Relaxed crystal structures

BaThSe3 (Pnma), relaxed in r2SCAN:
{"group": "Pnma", "cell": {"a": 8.046, "b": 4.494, "c": 17.118}, "sites": [["Ba", "4c", 0.1333, 0.25, 0.2023], ["Th", "4c", 0.7637, 0.25, 0.5434], ["Se", "4c", 0.0129, 0.25, 0.4071], ["Se", "4c", 0.8712, 0.25, 0.9496], ["Se", "4c", 0.166, 0.25, 0.7955]]}

BaLa2ThSe6 (Pmc21), relaxed in r2SCAN+rVV10:
{"group": "Pmc2_1", "cell": {"a": 4.387, "b": 16.751, "c": 7.943}, "sites": [["Ba", "2b", 0.5, 0.5503, 0.867], ["La", "2a", 0, 0.957, 0.1437], ["La", "2b", 0.5, 0.2, 0.2378], ["Th", "2a", 0, 0.2875, 0.7628], ["Se", "2b", 0.5, 0.9721, 0.8552], ["Se", "2a", 0, 0.1369, 0.0031], ["Se", "2b", 0.5, 0.1793, 0.6353], ["Se", "2a", 0, 0.5477, 0.1693], ["Se", "2b", 0.5, 0.3395, 0.9817], ["Se", "2a", 0, 0.298, 0.3809]]}

BaTh2TeSe4 (Pmc21), relaxed in r2SCAN+rVV10:
{"group": "Pmc2_1", "cell": {"a": 4.379, "b": 13.531, "c": 8.193}, "sites": [["Ba", "2b", 0.5, 0.5705, 0.867], ["Th", "2b", 0.5, 0.0791, 0.366], ["Th", "2a", 0, 0.2602, 0.8014], ["Te", "2a", 0, 0.0676, 1.0574], ["Se", "2b", 0.5, 0.1218, 0.7154], ["Se", "2a", 0, 0.5494, 0.1603], ["Se", "2b", 0.5, 0.3239, 1.0039], ["Se", "2a", 0, 0.2255, 0.4194]]}

BaTh2Se5 (Pmc21), relaxed in r2SCAN+rVV10:
{"group": "Pmc2_1", "cell": {"a": 4.491, "b": 13.222, "c": 7.736}, "sites": [["Ba", "2b", 0.5, 0.5715, 0.867], ["Th", "2b", 0.5, 0.0999, 0.2572], ["Th", "2a", 0, 0.2367, 0.7744], ["Se", "2a", 0, 0.0555, 0.9991], ["Se", "2b", 0.5, 0.1157, 0.6453], ["Se", "2a", 0, 0.5555, 0.1717], ["Se", "2b", 0.5, 0.2887, 1.0082], ["Se", "2a", 0, 0.2332, 0.3745]]}

Ba2Hf2Se5S (P21/m), relaxed in r2SCAN+rVV10:
{"group": "P2_1/m", "cell": {"a": 9.127, "b": 3.974, "c": 14.724, "beta": 89.6}, "sites": [["Ba", "2e", 0.4454, 0.25, 0.6733], ["Ba", "2e", 0.9409, 0.25, 0.8227], ["Hf", "2e", 0.155, 0.25, 0.4451], ["Hf", "2e", 0.6633, 0.25, 0.06], ["S", "2e", 0.0125, 0.25, 0.5988], ["Se", "2e", 0.6729, 0.25, 0.4906], ["Se", "2e", 0.2767, 0.25, 0.2878], ["Se", "2e", 0.1686, 0.25, 0.0053], ["Se", "2e", 0.7811, 0.25, 0.2171], ["Se", "2e", 0.5257, 0.25, 0.8944]]}

BaHfSe3 (Cmc21), relaxed in r2SCAN+rVV10:
{"group": "Cmc2_1", "cell": {"a": 7.15, "b": 12.386, "c": 6.321}, "sites": [["Ba", "4a", 0, 0.3335, 0.25], ["Hf", "4a", 0, 0.0056, 0.0001], ["Se", "4a", 0, 0.8278, 0.2447], ["Se", "8b", 0.2583, 0.0861, 0.2528]]}
